Relaxed structures: Pm-3m NiAl(110) on P-6m2 NbN(10-10)

3 cells of NiAl(110) on 4 of NbN(10-10), with [1-10] along [1-213]; the film is strained by +2.1% and −4.2% in the plane and +1.7% along its normal. The learned potential PET-MAD placed the film on the substrate, for up to three pairs of terminations. DFT then relaxed up to 6 Å on each side of the interface, with the rest of the substrate held and the rest of the film rigid, and the same atoms of each slab alone.

The interface (18 Al, 20 N, 20 Nb and 18 Ni atoms), relaxed in r2SCAN+rVV10:
76
Lattice="2.8728 2.9481 0 -5.7455 5.8961 0 0 0 36" pbc="T T F"
Nb 0 2.947 6.527
Nb -2.873 5.895 6.527
Nb 0 5.895 6.527
Nb -2.873 8.843 6.527
N 1.434 1.471 7.369
N -1.439 4.419 7.369
N 1.434 4.419 7.369
N -1.439 7.367 7.369
Nb -0.001 1.473 9.053
Nb -2.874 4.421 9.053
Nb -0.001 4.421 9.053
Nb -2.874 7.369 9.053
N -1.439 2.947 9.914
N 1.434 2.947 9.914
N -4.312 5.895 9.914
N -1.439 5.895 9.914
Nb 0 0 11.618
Nb -2.873 2.948 11.618
Nb 0 2.948 11.618
Nb -2.873 5.896 11.618
N -1.436 1.474 12.469
N 1.436 1.474 12.469
N -4.309 4.422 12.469
N -1.436 4.422 12.469
Nb 0 1.474 14.172
Nb -2.873 4.422 14.177
Nb 0 4.424 14.172
Nb -2.872 7.368 14.171
N -1.435 2.945 15.028
N 1.436 2.948 15.03
N -4.31 5.898 15.028
N -1.436 5.896 15.024
Nb -0.014 2.939 16.724
Nb -2.861 2.952 16.731
Nb -5.732 5.903 16.724
Nb -2.885 5.891 16.73
N 1.473 1.535 17.493
N -4.301 4.414 17.495
N -1.445 4.429 17.497
N 1.4 4.359 17.495
Ni -0.004 1.472 19.136
Al -1.438 5.891 19.24
Ni -1.873 3.517 19.286
Al 0.535 4.02 19.288
Ni -3.877 5.318 19.284
Al -3.412 7.765 19.287
Ni -0.477 4.92 21.239
Ni -2.402 6.862 21.238
Al -0.948 2.456 21.273
Ni 1.433 2.943 21.251
Al -2.876 4.417 21.311
Al -4.805 6.378 21.272
Ni -0.005 1.467 23.323
Ni -1.931 3.412 23.343
Al 0.469 3.921 23.318
Ni -3.825 5.417 23.343
Al -1.442 5.889 23.323
Al -3.352 7.857 23.317
Al -0.963 2.45 25.375
Ni 1.432 2.941 25.385
Al -2.878 4.416 25.375
Ni -0.484 4.906 25.385
Al -4.793 6.381 25.375
Ni -2.399 6.871 25.385
Ni -0.003 1.47 27.387
Ni -1.918 3.435 27.387
Al 0.476 3.927 27.436
Ni -3.833 5.4 27.387
Al -1.44 5.892 27.436
Al -3.355 7.857 27.436
Ni 1.437 2.947 29.398
Ni -0.479 4.913 29.398
Ni -2.394 6.878 29.398
Al -0.958 2.456 29.534
Al -2.873 4.421 29.534
Al -4.788 6.386 29.534

The strained slab of Pm-3m NiAl(110) alone (18 Al and 18 Ni atoms), relaxed in r2SCAN+rVV10:
36
Lattice="2.8728 2.9481 0 -5.7455 5.8961 0 0 0 24" pbc="T T F"
Al 0.477 3.924 6.78
Al -1.438 5.889 6.78
Al -3.353 7.854 6.78
Ni -0.002 1.467 6.977
Ni -1.917 3.432 6.977
Ni -3.832 5.398 6.977
Al -0.96 2.449 8.929
Ni 1.434 2.94 8.918
Al -2.875 4.415 8.929
Ni -0.481 4.906 8.918
Al -4.79 6.38 8.929
Ni -2.396 6.871 8.918
Ni -0.002 1.466 10.968
Ni -1.918 3.432 10.968
Al 0.477 3.923 10.973
Ni -3.833 5.397 10.968
Al -1.439 5.888 10.973
Al -3.354 7.854 10.973
Al -0.961 2.449 13.018
Ni 1.434 2.939 13.028
Al -2.876 4.414 13.018
Ni -0.482 4.904 13.028
Al -4.791 6.379 13.018
Ni -2.397 6.87 13.028
Ni -0.001 1.468 15.031
Ni -1.916 3.433 15.031
Ni -3.831 5.399 15.031
Al 0.478 3.925 15.08
Al -1.438 5.89 15.08
Al -3.353 7.856 15.08
Ni 1.439 2.946 17.042
Ni -0.477 4.911 17.042
Ni -2.392 6.876 17.042
Al -0.956 2.454 17.177
Al -2.871 4.419 17.177
Al -4.787 6.385 17.177
